Relaxed structures from a DFT study of the reaction RuCp2 → Ru(C5H5)* + C5H5* (dissociative adsorption) on bare Ru(0001)

They can include metastable forms and reference structures, such as a clean host or a free molecule. Learned potentials proposed many of the starting structures, and made any amorphous part.

A slab (C10H10Ru65), relaxed in r2SCAN+rVV10 with the first 32 atoms held:
85
Lattice="10.788 0 0 -5.394 9.3427 0 0 0 25" pbc="T T F"
Ru 0 1.557 6
Ru 2.697 1.557 6
Ru 5.394 1.557 6
Ru 8.091 1.557 6
Ru -1.348 3.893 6
Ru 1.349 3.893 6
Ru 4.046 3.893 6
Ru 6.743 3.893 6
Ru -2.697 6.229 6
Ru 0 6.229 6
Ru 2.697 6.229 6
Ru 5.394 6.229 6
Ru -4.045 8.564 6
Ru -1.348 8.564 6
Ru 1.349 8.564 6
Ru 4.046 8.564 6
Ru 1.349 0.779 8.126
Ru 4.045 0.779 8.126
Ru 6.743 0.779 8.126
Ru 9.44 0.779 8.126
Ru 0 3.114 8.126
Ru 2.697 3.114 8.126
Ru 5.394 3.114 8.126
Ru 8.091 3.114 8.126
Ru -1.348 5.45 8.126
Ru 1.349 5.45 8.126
Ru 4.046 5.45 8.126
Ru 6.743 5.45 8.126
Ru -2.697 7.786 8.126
Ru 0 7.786 8.126
Ru 2.697 7.786 8.126
Ru 5.394 7.786 8.126
Ru 5.385 1.565 10.24
Ru 8.089 1.559 10.249
Ru 6.739 3.898 10.237
Ru -2.703 6.229 10.238
Ru -0.003 6.23 10.249
Ru -1.359 8.568 10.24
Ru 1.348 8.564 10.233
Ru -0.006 1.555 10.25
Ru 2.686 1.563 10.259
Ru -1.357 3.897 10.272
Ru 1.348 3.899 10.25
Ru 4.047 3.897 10.254
Ru 2.702 6.232 10.262
Ru 5.382 6.235 10.261
Ru -4.048 8.56 10.254
Ru 4.045 8.558 10.262
Ru 1.353 0.776 12.308
Ru 4.006 0.801 12.298
Ru 6.748 0.804 12.321
Ru 9.469 0.782 12.296
Ru 0.134 3.037 12.346
Ru 2.701 3.111 12.308
Ru 5.401 3.149 12.297
Ru 7.979 3.078 12.346
Ru 1.361 5.423 12.296
Ru 4.058 5.427 12.301
Ru 6.725 5.46 12.309
Ru -1.373 5.564 12.345
Ru -2.724 7.762 12.297
Ru -0.02 7.767 12.321
Ru 5.42 7.786 12.301
Ru 2.691 7.789 12.399
Ru -1.281 3.848 14.112
C 0.245 9.195 14.398
C 6.945 0.46 14.452
C 1.814 7.47 14.515
C 0.376 7.762 14.453
C 2.526 8.705 14.515
H 4.723 0.38 14.659
H 7.116 1.431 14.896
H 2.219 6.538 14.891
H -0.378 7.126 14.896
H 3.534 8.823 14.891
H 9.025 1.617 16.049
C -1.541 2.673 16.046
H 0.694 2.704 16.024
C -0.238 3.245 16.037
H 7.22 3.628 16.035
C 8.294 3.732 16.043
C -0.386 4.661 16.044
C -1.779 4.963 16.041
H 0.421 5.376 16.045
H -2.221 5.947 16.032

A slab (C10H10Ru65), relaxed in r2SCAN+rVV10 with the first 32 atoms held:
85
Lattice="10.788 0 0 -5.394 9.3427 0 0 0 25" pbc="T T F"
Ru 0 1.557 6
Ru 2.697 1.557 6
Ru 5.394 1.557 6
Ru 8.091 1.557 6
Ru -1.348 3.893 6
Ru 1.348 3.893 6
Ru 4.045 3.893 6
Ru 6.743 3.893 6
Ru -2.697 6.228 6
Ru 0 6.228 6
Ru 2.697 6.228 6
Ru 5.394 6.228 6
Ru -4.045 8.564 6
Ru -1.348 8.564 6
Ru 1.348 8.564 6
Ru 4.045 8.564 6
Ru 1.348 0.779 8.126
Ru 4.045 0.779 8.126
Ru 6.743 0.779 8.126
Ru 9.44 0.779 8.126
Ru 0 3.114 8.126
Ru 2.697 3.114 8.126
Ru 5.394 3.114 8.126
Ru 8.091 3.114 8.126
Ru -1.348 5.45 8.126
Ru 1.348 5.45 8.126
Ru 4.045 5.45 8.126
Ru 6.743 5.45 8.126
Ru -2.697 7.786 8.126
Ru 0 7.786 8.126
Ru 2.697 7.786 8.126
Ru 5.394 7.786 8.126
Ru -0.003 1.558 10.25
Ru 8.085 1.558 10.237
Ru -1.359 3.897 10.24
Ru 1.348 3.893 10.233
Ru -0.009 6.236 10.24
Ru 2.694 6.231 10.249
Ru 5.388 6.226 10.249
Ru -4.046 8.571 10.249
Ru 1.345 8.569 10.237
Ru 2.702 1.561 10.261
Ru 5.382 1.564 10.261
Ru 4.044 3.887 10.262
Ru 6.74 3.889 10.254
Ru -2.708 6.235 10.259
Ru -1.347 8.568 10.254
Ru 4.038 8.569 10.272
Ru 1.361 0.75 12.297
Ru 4.058 0.756 12.301
Ru 6.724 0.789 12.309
Ru 9.414 0.894 12.345
Ru -0.02 3.097 12.319
Ru 5.42 3.115 12.301
Ru 8.064 3.091 12.297
Ru 6.746 5.449 12.307
Ru -1.388 5.473 12.298
Ru 1.354 5.476 12.322
Ru 4.076 5.454 12.296
Ru 2.585 7.75 12.345
Ru 5.528 7.708 12.347
Ru -2.694 7.783 12.308
Ru 0.008 7.821 12.297
Ru 2.691 3.118 12.399
Ru 4.116 8.526 14.112
C 0.249 4.534 14.399
C 1.805 2.798 14.515
C 0.369 3.099 14.452
C 2.525 4.028 14.516
C 1.558 5.132 14.454
H -0.664 5.068 14.659
H 2.203 1.862 14.887
H -0.39 2.469 14.894
H 3.534 4.138 14.893
H 1.736 6.102 14.896
C 10.384 0.005 16.048
C 8.989 0.294 16.036
H 8.538 1.274 16.022
H 3.644 6.291 16.047
C 3.855 7.349 16.045
H 6.09 7.402 16.037
C 5.152 7.934 16.044
H 1.819 8.285 16.019
C 2.892 8.399 16.034
H 0.396 0.728 16.054
